Relaxed structures: AgAl with Sb on 1 of 10 Al sites

The cell and atoms relaxed within their starting symmetry. The learned potential PET-MAD chose the sites of any additives.

The crystal (Ag10Al9Sb), relaxed in r2SCAN:
20
Lattice="5.1346 0.0022 0.0044 2.57 7.4776 0.0028 1.7205 2.9925 8.9184" pbc="T T T"
Al 3.369 2.975 1.127
Al 5.943 4.498 1.129
Al 0.819 1.608 1.173
Al 3.386 5.857 1.172
Al 6.145 7.485 1.152
Ag 5.16 6.022 3.237
Ag 2.57 1.477 3.253
Ag 5.076 3.017 3.276
Ag 2.522 4.456 3.295
Ag 7.766 7.455 3.272
Ag 1.629 2.983 5.599
Ag 4.319 4.583 5.572
Ag 6.886 5.973 5.648
Ag 6.885 8.895 5.573
Ag 4.326 7.498 5.653
Sb 3.456 2.999 7.846
Al 6.008 4.582 7.818
Al 3.421 6.068 7.817
Al 5.989 7.402 7.82
Al 8.574 8.889 7.823
